Relaxed point defects in RaBaO4 (P21/m)

Each is one defect in a periodic cell, named by the atoms that it adds and removes. Nearby atoms may have rearranged, and its site needn't be the most stable one. Unless it was free, the lattice is the bulk crystal's, which may come from another functional.

One Ra vacancy (Ba8O32Ra7, charge -2), loosely relaxed in r2SCAN+rVV10:
47
Lattice="-8.6638 -5.4314 -0.0446 8.6638 -5.4314 0.0446 0.0134 -5.4314 8.6917" pbc="T T T"
O 1.635 -6.767 0.538
O 1.636 -1.375 0.54
O -3.734 -6.814 0.642
O 4.932 -6.759 0.687
Ra 1.068 -4.072 0.656
Ba -3.307 -4.07 1.393
Ba -3.261 -9.505 1.465
O 0.689 -6.589 1.668
O 0.69 -1.554 1.67
O -2.76 -6.778 1.761
O 5.906 -6.796 1.806
O 2.757 -9.505 2.554
O 2.773 -4.069 2.581
O -0.7 -9.504 2.719
Ba 3.2 -6.842 2.821
Ba -5.461 -6.731 2.777
O -0.678 -4.071 2.783
Ra -1.086 -12.209 3.668
O -4.912 -9.501 3.659
O 3.735 -9.5 3.692
Ra -1.077 -6.794 3.672
O -1.721 -4.07 3.84
O -1.66 -9.503 3.854
O 1.693 -12.221 4.837
O 1.691 -6.784 4.839
Ra 1.095 -9.497 4.938
O -3.718 -6.804 5.016
O 4.948 -6.768 5.062
Ra 1.118 -4.076 5.062
Ba -3.177 -9.504 5.804
Ba 5.326 -9.501 5.83
O 0.697 -12.227 5.935
O 0.696 -6.776 5.938
O -2.719 -12.234 6.133
O -2.722 -6.77 6.132
O -5.745 -9.502 6.788
O 2.728 -9.502 6.928
O 7.845 -9.502 7.021
O -0.626 -9.501 7.084
Ba 3.262 -12.276 7.312
Ba 3.261 -6.726 7.307
O -4.776 -9.503 7.908
Ra -0.937 -12.39 8.084
O 3.705 -9.502 8.052
O 6.841 -9.502 8.12
Ra -0.939 -6.611 8.082
O -1.586 -9.501 8.222

One Ra vacancy (Ba8O32Ra7, charge -1, atomic moments summing to 0.9 μB), loosely relaxed in r2SCAN+rVV10:
47
Lattice="-8.6638 -5.4314 -0.0446 8.6638 -5.4314 0.0446 0.0134 -5.4314 8.6917" pbc="T T T"
O -3.726 -6.81 0.631
O 1.641 -6.759 0.557
O 1.643 -1.38 0.561
O 4.936 -6.76 0.676
Ra 1.059 -4.066 0.661
Ba -3.283 -4.067 1.386
Ba -3.263 -9.501 1.456
O 0.7 -6.588 1.675
O 0.701 -1.551 1.677
O -2.764 -6.78 1.76
O 5.897 -6.792 1.806
O 2.773 -9.503 2.547
O 2.783 -4.072 2.593
O -0.694 -9.504 2.712
Ba 3.217 -6.836 2.839
Ba -5.443 -6.741 2.798
O -0.708 -4.072 2.764
Ra -1.094 -12.232 3.662
O -4.919 -9.504 3.668
O 3.718 -9.502 3.677
Ra -1.095 -6.78 3.668
O -1.655 -9.503 3.827
O -1.712 -4.072 3.838
O 1.686 -12.219 4.844
O 1.687 -6.784 4.842
Ra 1.097 -9.497 4.978
O -3.716 -6.802 5.019
O 4.947 -6.768 5.064
Ra 1.118 -4.069 5.073
Ba -3.188 -9.493 5.783
Ba 5.332 -9.505 5.813
O 0.695 -12.223 5.948
O 0.696 -6.778 5.944
O -2.723 -12.232 6.139
O -2.724 -6.769 6.138
O -5.741 -9.503 6.815
O 2.744 -9.504 6.933
O 7.838 -9.499 7.021
O -0.643 -9.505 7.065
Ba 3.266 -12.272 7.304
Ba 3.258 -6.737 7.306
O -4.785 -9.503 7.911
Ra -0.94 -12.371 8.081
O 3.702 -9.503 8.057
O 6.834 -9.499 8.091
Ra -0.94 -6.641 8.08
O -1.589 -9.505 8.193

One Ba vacancy (Ba7O32Ra8, charge -2), loosely relaxed in r2SCAN+rVV10:
47
Lattice="-8.6638 -5.4314 -0.0446 8.6638 -5.4314 0.0446 0.0134 -5.4314 8.6917" pbc="T T T"
O 1.478 -6.793 0.313
O 1.686 -1.36 0.458
O -3.763 -6.79 0.607
O 5.092 -6.791 0.55
Ra 1.117 -9.451 0.752
Ra 1.117 -4.136 0.756
Ba -3.386 -9.678 1.525
O -7.959 -6.792 1.532
O 0.538 -6.794 1.457
Ba -3.382 -3.907 1.528
O -2.791 -6.793 1.736
O 6.073 -6.791 1.666
O 2.78 -9.56 2.665
O 2.783 -4.025 2.666
O -0.658 -9.526 2.779
Ba -5.364 -6.793 2.816
O -0.658 -4.058 2.779
Ra -1.04 -6.785 3.597
Ra -1.095 -12.23 3.664
O -4.929 -9.265 3.747
O 3.733 -9.748 3.789
O -1.644 -9.504 3.886
O -1.644 -4.079 3.886
O 1.65 -12.222 4.792
O 1.694 -6.793 4.786
Ra 1.175 -9.448 4.989
O -3.733 -6.793 5.014
O 4.95 -6.79 4.985
Ra 1.169 -4.134 4.983
Ba -3.261 -9.507 5.809
O 0.66 -12.222 5.903
Ba 5.406 -9.508 5.852
O 0.7 -6.792 5.91
O -2.752 -12.222 6.078
O -2.67 -6.793 6.051
O -5.911 -9.505 6.93
O 2.754 -9.509 6.975
O -0.675 -9.523 7.132
O 7.989 -9.491 7.178
Ba 3.277 -6.793 7.155
Ba 3.276 -12.222 7.267
Ra -1.14 -12.223 8.006
O -4.909 -9.486 8.023
Ra -0.997 -6.79 7.972
O 3.755 -9.529 8.069
O -1.657 -14.96 8.26
O -1.659 -9.486 8.258

One O vacancy (Ba8O31Ra8, charge -2), relaxed in r2SCAN+rVV10:
47
Lattice="-8.6638 -5.4314 -0.0446 8.6638 -5.4314 0.0446 0.0134 -5.4314 8.6917" pbc="T T T"
O 1.658 -1.387 0.424
O 1.673 -6.798 0.476
O -3.718 -6.798 0.557
O 5.042 -6.779 0.682
Ra 1.212 -9.504 0.767
Ra 1.074 -4.109 0.771
Ba -3.288 -4.048 1.421
Ba -3.254 -9.528 1.475
O -7.965 -6.802 1.531
O 0.712 -6.822 1.608
O -2.781 -6.786 1.703
O 5.946 -6.772 1.864
O 3.022 -9.68 2.555
O -0.665 -9.463 2.734
O 2.81 -4.115 2.688
Ba -5.387 -6.779 2.765
O -0.695 -4.039 2.777
Ba 3.27 -6.875 2.913
Ra -1.164 -6.755 3.647
O -4.853 -9.605 3.742
Ra -1.018 -12.124 3.751
O -1.669 -9.465 3.827
O -1.693 -3.999 3.87
O 1.291 -6.567 4.512
O 1.724 -12.168 4.804
Ra 1.362 -9.369 4.976
O 3.601 -8.122 5.014
O -3.766 -6.638 4.97
Ra 1.118 -4.006 5.067
Ba -3.169 -9.497 5.845
Ba 5.484 -9.384 5.934
O 0.733 -6.696 5.885
O 0.788 -12.172 5.954
O -2.68 -12 5.951
O -2.755 -6.732 6.064
O -5.821 -9.482 6.89
O -0.615 -14.883 7.144
O -0.59 -9.408 7.099
O 2.595 -9.661 7.24
Ba 3.364 -6.826 7.151
Ba 3.328 -12.197 7.264
Ra -1.06 -12.168 7.925
O -4.849 -9.43 8.007
Ra -1.004 -6.741 7.975
O 3.763 -9.516 8.146
O -1.607 -14.891 8.245
O -1.569 -9.434 8.23

One O vacancy (Ba8O31Ra8, charge -1, atomic moments summing to 0.9 μB), loosely relaxed in r2SCAN+rVV10:
47
Lattice="-8.6638 -5.4314 -0.0446 8.6638 -5.4314 0.0446 0.0134 -5.4314 8.6917" pbc="T T T"
O 1.633 -6.78 0.448
O 1.667 -1.368 0.433
O -3.761 -6.81 0.635
O 4.958 -6.753 0.604
Ra 1.081 -4.064 0.698
Ra 1.205 -9.514 0.807
Ba -3.284 -9.502 1.458
O -7.959 -6.802 1.54
Ba -3.301 -4.057 1.453
O 0.709 -6.785 1.611
O 5.923 -6.767 1.732
O -2.789 -6.786 1.758
O 2.765 -4.066 2.626
O -0.708 -9.52 2.742
O 2.99 -9.572 2.777
Ba -5.414 -6.78 2.826
Ba 3.222 -6.81 2.808
O -0.684 -4.073 2.773
O -4.915 -9.517 3.697
Ra -1.087 -6.785 3.659
Ra -1.246 -12.247 3.762
O -1.662 -9.498 3.879
O -1.665 -4.109 3.888
O 4.686 -7.287 4.732
O 1.568 -6.769 4.743
O 1.673 -12.218 4.822
Ra 1.086 -9.505 4.977
O -3.747 -6.638 4.953
Ra 1.093 -4.064 5.047
Ba -3.239 -9.524 5.842
O 0.688 -12.213 5.932
Ba 5.479 -9.436 5.947
O 0.666 -6.773 5.926
O -2.759 -6.785 6.058
O -2.663 -12.09 6.237
O -5.87 -9.503 6.896
O 2.785 -9.515 6.893
O -0.649 -9.451 7.105
Ba 3.346 -6.802 7.124
Ba 3.274 -12.212 7.217
O 8.029 -9.495 7.191
O -4.904 -9.474 8.021
Ra -1.05 -6.754 7.999
Ra -1.028 -12.218 8.06
O 3.703 -9.507 8.064
O -1.636 -14.927 8.24
O -1.613 -9.461 8.246

One interstitial Ra atom (Ba8O32Ra9, charge +2), loosely relaxed in r2SCAN+rVV10:
49
Lattice="-8.6638 -5.4314 -0.0446 8.6638 -5.4314 0.0446 0.0134 -5.4314 8.6917" pbc="T T T"
O 1.437 -1.289 0.321
O 5.01 -7.013 0.548
O 1.754 -6.735 0.468
Ra 1.007 -9.42 0.622
Ra 1.155 -4.031 0.769
O -3.726 -6.947 1.015
Ba 5.386 -4.435 1.067
O 0.429 -1.224 1.411
O -2.353 -6.745 1.584
O 0.807 -6.719 1.574
Ba -3.167 -4.163 1.574
O 5.955 -6.918 1.691
Ba -5.936 -6.404 2.538
O 2.541 -9.293 2.658
Ba 3.385 -6.843 2.839
O -0.535 -3.974 2.815
O 3.026 -3.978 2.752
O -1.04 -9.412 2.903
O 3.641 -9.512 3.636
Ra -3.433 -8.048 3.584
Ra -0.573 -6.6 3.618
Ra -1.121 -12.178 3.683
O -5.002 -9.981 3.947
O -1.562 -4.071 3.875
O -1.437 -9.495 4.35
O 1.62 -12.219 4.724
O 1.817 -6.803 4.866
Ra 1.134 -9.503 5.106
O 5.004 -6.723 5.125
O -4.09 -6.2 5.066
Ra 1.228 -4.016 5.117
Ba 5.479 -9.398 5.828
O 0.756 -12.244 5.915
O -2.948 -6.764 5.876
O 0.801 -6.806 5.943
O -2.674 -12.258 6.182
Ba -3.172 -9.74 6.349
O 2.731 -9.516 7.003
O 8.076 -9.525 7.033
O -5.798 -9.54 7.072
Ba 3.273 -12.216 7.234
O -0.585 -9.556 7.214
Ba 3.241 -6.852 7.237
Ra -1.08 -6.867 7.799
Ra -0.889 -12.242 7.967
O 3.736 -9.506 8.056
O 7.111 -9.543 8.13
O -4.993 -9.772 8.3
O -1.486 -9.578 8.392

One interstitial Ra atom (Ba8O32Ra9, charge +1, atomic moments summing to 0.9 μB), loosely relaxed in r2SCAN+rVV10:
49
Lattice="-8.6638 -5.4314 -0.0446 8.6638 -5.4314 0.0446 0.0134 -5.4314 8.6917" pbc="T T T"
O 1.445 -1.26 0.29
O 4.983 -6.982 0.525
O 1.74 -6.72 0.462
Ra 1.019 -9.388 0.671
Ra 1.171 -4.013 0.758
O -3.701 -6.958 0.895
Ba 5.349 -4.363 0.988
O 0.47 -1.219 1.414
O -2.414 -6.708 1.619
O 0.8 -6.702 1.583
Ba -3.197 -4.102 1.611
O 5.932 -6.853 1.666
Ba -5.86 -6.401 2.471
O 3.026 -3.914 2.548
O 2.637 -9.23 2.654
O -0.525 -3.966 2.804
O -1.063 -9.444 2.915
Ba 3.391 -6.679 2.932
Ra -3.529 -8.231 3.591
Ra -0.68 -6.595 3.59
Ra -1.124 -12.185 3.673
O 3.668 -9.521 3.684
O -1.543 -4.048 3.873
O -1.443 -9.536 4.368
O -4.9 -10.099 4.536
O 1.639 -12.197 4.692
O 1.71 -6.827 4.807
Ra 1.121 -9.498 5.039
O -4.031 -6.239 5.021
O 5.069 -7.008 5.061
Ra 1.289 -4.013 5.067
Ba 5.533 -9.44 5.837
O 0.758 -12.217 5.88
O -2.947 -6.838 5.882
O 0.736 -6.82 5.918
O -2.672 -12.284 6.163
Ba -3.185 -9.742 6.456
O 2.707 -9.493 6.922
O 8.138 -9.509 7.043
Ba 3.208 -6.82 7.117
Ba 3.232 -12.175 7.194
O -5.841 -9.488 7.21
O -0.616 -9.545 7.215
Ra -1.07 -6.857 7.826
Ra -0.908 -12.225 7.987
O 3.725 -9.485 7.958
O 7.156 -9.543 8.132
O -5.015 -9.879 8.385
O -1.452 -9.552 8.445

One interstitial Ba atom (Ba9O32Ra8, charge +2), loosely relaxed in r2SCAN+rVV10:
49
Lattice="-8.6638 -5.4314 -0.0446 8.6638 -5.4314 0.0446 0.0134 -5.4314 8.6917" pbc="T T T"
O 1.535 -6.862 0.339
O 5.018 -7.043 0.437
O 1.593 -1.411 0.632
Ra 0.946 -9.53 0.732
O -3.697 -6.802 0.669
Ra 1.106 -4.159 0.897
Ba -3.233 -9.507 1.491
O 0.624 -6.844 1.51
Ba -3.215 -4.144 1.48
O -8.04 -6.823 1.683
O -2.697 -6.807 1.728
O 5.834 -6.829 1.659
Ba 3.212 -7.044 2.396
O 2.715 -9.559 2.539
O -0.704 -9.528 2.785
O -0.766 -4.086 2.769
Ba -5.437 -6.694 2.902
O 2.968 -4.106 2.882
Ra -1.193 -12.167 3.608
O 3.698 -9.462 3.644
O -4.555 -8.975 3.65
Ra -1.094 -6.777 3.607
O -1.777 -4.079 3.851
O -1.58 -9.494 3.966
O 1.491 -6.776 4.395
O 1.598 -12.214 4.843
O 5.011 -7.24 4.77
Ra 1.164 -9.473 5.035
Ba -5.212 -10.786 5.119
O -3.611 -6.785 5.064
Ra 0.592 -3.866 5.107
O 1.079 -6.685 5.835
O 0.568 -12.12 5.902
Ba 5.323 -9.549 5.905
O -3.021 -12.092 5.964
Ba -2.736 -9.141 6.097
O -2.525 -6.581 6.06
O -6.259 -9.439 7.049
O 2.747 -9.625 7.074
Ba 3.214 -12.299 7.153
O 7.884 -9.437 7.179
O -0.426 -9.378 7.284
O -4.908 -9.69 7.651
Ba 3.322 -7.139 7.688
Ra -1.116 -12.185 7.945
Ra -0.982 -6.712 8.089
O -1.724 -14.886 8.246
O 3.694 -9.712 8.217
O -1.435 -9.445 8.372

One interstitial Ba atom (Ba9O32Ra8, charge +1, atomic moments summing to 0.9 μB), loosely relaxed in r2SCAN+rVV10:
49
Lattice="-8.6638 -5.4314 -0.0446 8.6638 -5.4314 0.0446 0.0134 -5.4314 8.6917" pbc="T T T"
O 4.981 -7.049 0.422
O 1.49 -6.89 0.356
O -3.747 -6.785 0.591
O 1.606 -1.42 0.633
Ra 0.927 -9.554 0.768
Ra 1.105 -4.162 0.904
Ba -3.347 -9.534 1.441
O 0.57 -6.883 1.516
Ba -3.26 -4.165 1.452
O -2.718 -6.801 1.63
O 5.799 -6.848 1.649
O -8.021 -6.839 1.694
Ba 3.157 -7.063 2.439
O 2.746 -9.658 2.526
O 2.884 -4.236 2.733
O -0.76 -9.548 2.819
O -0.821 -4.106 2.757
Ba -5.382 -6.867 2.917
Ra -1.228 -12.178 3.605
O 3.735 -9.517 3.622
Ra -1.174 -6.841 3.577
O -3.963 -8.827 3.794
O -1.837 -4.093 3.837
O -1.291 -9.557 4.191
O 1.46 -6.746 4.423
O 1.603 -12.312 4.834
O 4.92 -7.202 4.794
Ba -5.176 -10.567 4.969
Ra 1.242 -9.494 5.003
Ra 0.55 -3.989 5.089
O -3.609 -6.607 5.198
O 0.983 -6.736 5.845
O 0.576 -12.168 5.891
O -3.039 -12.03 5.934
Ba 5.325 -9.501 5.954
Ba -2.714 -9.029 6.133
O -2.417 -6.465 6.069
O 2.749 -9.593 7.033
O -6.303 -9.497 7.066
O -0.762 -14.854 7.184
Ba 3.139 -12.305 7.168
O -0.419 -9.389 7.288
O -4.915 -9.609 7.619
Ba 3.243 -7.016 7.57
Ra -1.14 -12.181 7.933
Ra -0.958 -6.717 8.128
O 3.677 -9.652 8.178
O -1.712 -14.886 8.295
O -1.426 -9.457 8.383

One interstitial O atom (Ba8O33Ra8, charge -2), loosely relaxed in r2SCAN+rVV10:
49
Lattice="-8.6638 -5.4314 -0.0446 8.6638 -5.4314 0.0446 0.0134 -5.4314 8.6917" pbc="T T T"
O -3.748 -6.783 0.543
O 1.618 -6.756 0.497
O 1.614 -1.332 0.457
O 4.989 -6.767 0.688
Ra 1.038 -9.438 0.797
Ra 1.118 -4.083 0.761
Ba -3.236 -9.529 1.387
O -8.003 -6.78 1.548
Ba -3.303 -4.002 1.467
O 0.589 -6.733 1.569
O -2.777 -6.738 1.658
O 6.008 -6.782 1.769
O 2.889 -3.969 2.601
O 2.742 -9.405 2.677
O -0.683 -4.128 2.73
O -0.709 -9.552 2.776
Ba -5.427 -6.67 2.765
Ba 3.364 -6.697 3.128
O -4.647 -8.979 3.424
Ra -1.227 -6.827 3.648
Ra -0.983 -12.311 3.681
O 3.74 -9.54 3.766
O -1.667 -4.122 3.84
O -1.649 -9.6 3.921
O 1.206 -7.017 4.488
O 1.715 -12.249 4.844
O 5.296 -7.25 4.817
O -3.785 -6.724 5.035
Ra 1.048 -9.563 5.072
Ra 1.215 -4.187 5.065
O 3.309 -5.45 5.248
Ba -3.399 -9.527 5.751
Ba 5.436 -9.559 5.897
O 0.654 -6.899 5.865
O -2.723 -12.27 6.038
O 0.736 -12.231 5.961
O -2.761 -6.799 6.11
O 2.767 -9.524 6.973
O 8.039 -9.522 7.133
O -0.615 -9.532 7.192
Ba 3.273 -6.782 7.225
Ba 3.301 -12.202 7.304
O -6.16 -9.225 7.259
Ra -1.065 -12.202 7.971
Ra -1.029 -6.816 7.969
O -4.951 -9.489 8.082
O 3.74 -9.545 8.094
O -1.598 -14.956 8.202
O -1.656 -9.513 8.248

One interstitial O atom (Ba8O33Ra8, charge -4), loosely relaxed in r2SCAN+rVV10:
49
Lattice="-8.6638 -5.4314 -0.0446 8.6638 -5.4314 0.0446 0.0134 -5.4314 8.6917" pbc="T T T"
O 1.674 -1.358 0.43
O 4.914 -6.839 0.551
O -3.635 -6.806 0.711
Ra 1.219 -9.505 0.756
O 1.92 -6.544 0.762
Ra 1.097 -4.022 0.79
Ba -3.22 -9.447 1.427
Ba -3.173 -4.139 1.353
O -7.953 -6.802 1.516
O 5.888 -6.775 1.648
O 0.751 -6.749 1.665
O -2.703 -6.81 1.871
O 2.998 -9.401 2.579
O -0.611 -9.527 2.676
O -0.702 -4.111 2.74
O 2.845 -3.979 2.694
Ba -5.41 -6.782 2.912
Ba 3.338 -6.628 2.913
O 4.098 -8.988 3.488
Ra 7.403 -6.857 3.59
O -1.643 -9.51 3.735
O -4.749 -9.375 3.688
Ra -0.937 -6.837 3.761
O -1.666 -4.168 3.867
O 1.125 -12.383 4.406
O 1.77 -6.769 4.867
Ra 1.396 -9.593 4.96
O 3.431 -11.154 5.089
O 4.961 -6.799 5.057
Ra 1.065 -4.044 5.264
O 0.315 -11.88 5.542
Ba 5.274 -9.692 5.802
Ba -2.962 -9.551 5.833
O -2.606 -7.028 5.864
O 0.828 -6.832 6.006
O -2.731 -12.308 6.134
O -5.368 -9.778 6.587
O 7.648 -9.801 6.935
O -0.446 -9.538 7.135
Ba 3.288 -12.366 7.246
O 2.643 -9.373 7.221
Ba 3.412 -6.846 7.277
O 1.189 -13.674 7.397
Ra -0.846 -12.333 7.883
Ra -1.07 -6.829 7.895
O -4.803 -9.666 7.96
O -1.47 -9.576 8.209
O 3.777 -9.484 8.17
O -1.535 -15.004 8.257

One interstitial O atom (Ba8O33Ra8, charge -1, atomic moments summing to 0.9 μB), loosely relaxed in r2SCAN+rVV10:
49
Lattice="-8.6638 -5.4314 -0.0446 8.6638 -5.4314 0.0446 0.0134 -5.4314 8.6917" pbc="T T T"
O 1.639 -6.764 0.492
O 1.609 -1.347 0.485
O -3.734 -6.79 0.57
Ra 1.043 -9.456 0.746
O 4.964 -6.784 0.679
Ra 1.1 -4.082 0.749
Ba -3.236 -9.519 1.41
Ba -3.283 -4.024 1.467
O -8.022 -6.774 1.557
O 0.628 -6.746 1.58
O -2.768 -6.75 1.684
O 5.956 -6.789 1.785
O 2.744 -9.425 2.641
O 2.85 -3.991 2.622
O -0.696 -9.538 2.762
Ba -5.424 -6.687 2.793
O -0.679 -4.095 2.763
Ba 3.282 -6.757 2.964
O -4.696 -9.02 3.467
Ra -1.023 -12.272 3.669
O 3.736 -9.494 3.742
Ra -1.212 -6.81 3.656
O -1.639 -9.565 3.904
O -1.66 -4.079 3.875
O 1.238 -6.974 4.497
O 1.68 -12.262 4.828
O 5.137 -7.051 4.916
O -3.78 -6.719 5.027
Ra 1.191 -4.179 5.048
Ra 1.065 -9.543 5.064
O 3.437 -5.544 5.235
Ba -3.297 -9.476 5.786
O 0.709 -12.265 5.949
Ba 5.411 -9.536 5.881
O 0.703 -6.868 5.884
O -2.724 -12.252 6.064
O -2.772 -6.766 6.118
O 2.766 -9.535 6.979
O 8.036 -9.527 7.128
O -6.047 -9.374 7.141
O -0.631 -9.525 7.162
Ba 3.278 -12.224 7.276
Ba 3.285 -6.835 7.319
Ra -1.049 -12.218 7.991
Ra -1.043 -6.806 7.977
O 3.745 -9.563 8.094
O -4.918 -9.489 8.079
O -1.614 -14.953 8.188
O -1.645 -9.512 8.243

One interstitial O atom (Ba8O33Ra8, charge -3, atomic moments summing to 0.9 μB), loosely relaxed in r2SCAN+rVV10:
49
Lattice="-8.6638 -5.4314 -0.0446 8.6638 -5.4314 0.0446 0.0134 -5.4314 8.6917" pbc="T T T"
O 1.676 -1.388 0.421
O 4.937 -6.808 0.588
Ra 1.222 -9.515 0.746
O -3.634 -6.819 0.687
Ra 1.09 -4.07 0.743
O 1.934 -6.588 0.78
Ba -3.206 -9.487 1.434
Ba -3.171 -4.123 1.367
O -7.945 -6.844 1.515
O 0.755 -6.771 1.672
O 5.922 -6.8 1.68
O -2.73 -6.811 1.866
O 2.97 -9.43 2.584
O -0.575 -9.542 2.7
Ba -5.446 -6.832 2.736
O 2.827 -4.006 2.677
O -0.689 -4.108 2.759
Ba 3.36 -6.647 2.94
Ra -1.17 -12.298 3.539
O 4.052 -9.07 3.529
O -4.774 -9.342 3.675
Ra -0.953 -6.808 3.733
O -1.609 -9.518 3.757
O -1.668 -4.151 3.875
O 1.332 -12.274 4.65
O 1.769 -6.731 4.874
O 3.313 -11.231 5.014
Ra 1.332 -9.472 4.96
O 5.01 -6.764 5.011
Ra 1.06 -4.05 5.25
O 0.337 -11.79 5.581
Ba 5.254 -9.742 5.794
Ba -2.984 -9.535 5.827
O -2.69 -6.953 5.843
O 0.813 -6.806 6.001
O -2.701 -12.345 6.092
O -5.39 -9.774 6.604
O 7.586 -9.747 6.934
O -0.478 -9.52 7.121
O 2.702 -9.42 7.16
Ba 3.279 -12.398 7.287
Ba 3.425 -6.852 7.253
O 1.16 -13.657 7.376
Ra -0.891 -12.325 7.915
Ra -1.093 -6.821 7.875
O -4.81 -9.66 7.97
O -1.488 -9.555 8.207
O 3.797 -9.481 8.159
O -1.456 -15.009 8.314

One interstitial O atom (Ba8O33Ra8, charge -5, atomic moments summing to 0.9 μB), loosely relaxed in r2SCAN+rVV10:
49
Lattice="-8.6638 -5.4314 -0.0446 8.6638 -5.4314 0.0446 0.0134 -5.4314 8.6917" pbc="T T T"
O 1.656 -1.359 0.384
O 4.896 -6.744 0.548
O -3.589 -6.825 0.695
O 1.886 -6.521 0.746
Ra 1.011 -4.024 0.693
Ra 1.184 -9.502 0.784
Ba -3.213 -9.459 1.432
O -7.964 -6.808 1.477
Ba -3.237 -4.181 1.476
O 5.85 -6.779 1.658
O 0.723 -6.747 1.653
O -2.692 -6.838 1.885
O 2.975 -9.352 2.61
O 2.817 -3.98 2.604
O -0.631 -9.548 2.714
Ba -5.402 -6.809 2.831
O -0.688 -4.135 2.814
Ba 3.319 -6.581 2.904
O 3.989 -8.922 3.607
Ra 7.352 -6.871 3.611
O -1.695 -9.52 3.749
O -4.832 -9.38 3.668
Ra -0.935 -6.862 3.781
O -1.665 -4.201 3.931
O 1.117 -12.388 4.218
O 1.755 -6.74 4.839
Ra 1.42 -9.633 4.939
O 3.443 -11.271 5.058
O 4.945 -6.707 5.058
Ra 1.083 -3.993 5.259
O 0.407 -12.01 5.46
Ba 5.246 -9.765 5.819
O -2.594 -7.005 5.875
Ba -2.835 -9.55 5.996
O 0.845 -6.728 6.004
O -2.733 -12.367 6.103
O -5.317 -9.736 6.582
O -0.208 -9.548 6.879
O 7.628 -9.779 6.963
O 2.729 -9.409 7.197
Ba 3.403 -6.837 7.247
Ba 3.301 -12.393 7.257
O 1.196 -13.691 7.434
Ra -0.826 -12.26 7.854
Ra -1.055 -6.88 7.892
O -4.851 -9.684 7.999
O 3.861 -9.411 8.156
O -1.455 -14.991 8.325
O -1.592 -9.534 8.453

Ra in place of one O atom (Ba8O31Ra9, charge +2), loosely relaxed in r2SCAN+rVV10:
48
Lattice="-8.6638 -5.4314 -0.0446 8.6638 -5.4314 0.0446 0.0134 -5.4314 8.6917" pbc="T T T"
O -3.695 -7.025 0.417
O 1.569 -1.433 0.396
O 1.592 -6.764 0.507
O 4.931 -6.695 0.571
Ra 0.951 -4.077 0.725
Ra 1.245 -9.536 0.915
Ba -3.313 -4.032 1.327
Ba -3.215 -9.546 1.473
O -2.865 -6.775 1.624
O 0.64 -6.756 1.635
O 0.645 -1.434 1.558
O 5.867 -6.799 1.711
Ba -5.498 -7.014 2.514
O 2.733 -4.152 2.526
O 3.126 -9.415 2.659
O -0.771 -9.535 2.76
Ba 3.22 -6.751 2.808
O -0.841 -4.099 2.784
Ra -1.132 -12.246 3.575
O -4.96 -9.534 3.6
Ra -1.185 -6.757 3.583
O -1.783 -9.528 3.843
O -1.786 -4.09 3.932
O 1.696 -12.065 4.741
Ra 3.852 -10.099 4.815
O -3.748 -7.047 4.764
O 1.611 -6.848 4.787
O 4.892 -7.267 5.007
Ra 1.175 -4.059 4.977
Ra 0.622 -9.429 5.078
O 0.674 -12.213 5.823
Ba -3.335 -9.431 5.827
O -2.819 -12.07 5.937
O 0.584 -6.71 5.851
O -2.929 -6.573 5.927
Ba 6.236 -9.154 6.409
O -5.867 -9.526 6.857
O 2.463 -9.547 7.034
O -0.758 -9.446 7.099
Ba 3.197 -6.811 7.142
Ba 3.208 -12.305 7.337
O -0.225 -14.872 7.426
O 3.843 -9.519 7.593
O -4.938 -9.545 8.006
Ra -1.073 -6.759 7.968
Ra -0.993 -12.093 8.072
O -1.697 -9.438 8.217
O -1.228 -14.88 8.53

Ra in place of one O atom (Ba8O31Ra9, charge +1, atomic moments summing to 0.9 μB), loosely relaxed in r2SCAN+rVV10:
48
Lattice="-8.6638 -5.4314 -0.0446 8.6638 -5.4314 0.0446 0.0134 -5.4314 8.6917" pbc="T T T"
O -3.704 -7.036 0.425
O 1.57 -1.424 0.359
O 1.603 -6.756 0.495
O 4.928 -6.694 0.574
Ra 0.976 -4.058 0.726
Ra 1.233 -9.533 0.893
Ba -3.299 -4.008 1.36
Ba -3.224 -9.538 1.481
O 0.637 -1.426 1.526
O -2.881 -6.765 1.635
O 0.678 -6.751 1.645
O 5.876 -6.778 1.706
Ba -5.513 -7.018 2.487
O 2.74 -4.167 2.543
O 3.101 -9.547 2.624
O -0.751 -9.536 2.764
Ba 3.211 -6.791 2.821
O -0.808 -4.091 2.793
Ra -1.19 -12.246 3.633
O -4.95 -9.551 3.616
Ra -1.175 -6.745 3.583
O -1.77 -9.511 3.841
O -1.733 -4.103 3.959
O 1.692 -12.078 4.729
O -3.722 -7.087 4.744
Ra 3.888 -10.13 4.797
O 1.539 -6.83 4.756
O 4.584 -7.595 4.865
Ra 1.153 -4.052 4.986
Ra 0.64 -9.44 5.09
O 0.694 -12.219 5.834
Ba -3.304 -9.463 5.856
O 0.546 -6.7 5.851
O -2.933 -6.587 5.922
O -2.569 -11.936 6.056
Ba 6.188 -8.988 6.4
O -5.862 -9.532 6.866
O 2.459 -9.547 7.025
O -0.718 -9.383 7.14
Ba 3.249 -6.823 7.065
Ba 3.222 -12.304 7.314
O -0.267 -14.859 7.4
O 3.813 -9.549 7.65
Ra -1.094 -6.704 7.946
O -4.932 -9.53 8.017
Ra -0.982 -12.053 8.099
O -1.667 -9.388 8.251
O -1.256 -14.85 8.516
